Relaxed surfaces of Y9Co8Ga7 (Pm)

Miller indices refer to the conventional cell with roughly a = 7.3 Å, b = 4.5 Å, c = 13.8 Å, beta = 89.7°. A slab's termination, or an adsorbate's site, needn't be the most stable one. Unless it was free, the lattice is the bulk crystal's, which may come from another functional.

A (001) slab (8 Co, 7 Ga and 9 Y atoms, net moment 1.6 μB), relaxed in r2SCAN with the first 9 atoms held:
24
Lattice="4.4758 0 0 0 7.2844 0 0 0 28.2565" pbc="T T F"
Ga 2.238 5.027 11.831
Co 2.238 2.46 12.105
Co 0 4.762 13.051
Ga 0 2.214 13.327
Y 2.238 0.142 13.937
Y 2.238 3.79 14.635
Ga 0 5.849 15.267
Co 0 1.095 15.509
Co 2.238 6.137 16.479
Y 2.238 1.391 7.351
Y 0 5.838 7.899
Co 0 0.942 8.873
Co 2.238 6.248 9.55
Ga 2.238 1.323 10.089
Y 0 3.363 10.422
Y 0 7.015 11.27
Ga 2.238 1.386 16.785
Y 0 3.453 17.255
Y 0 7.033 18.013
Ga 2.238 5.03 18.729
Co 2.238 2.568 18.997
Co 0 4.656 19.709
Ga 0 2.183 19.982
Y 2.238 0.188 20.477
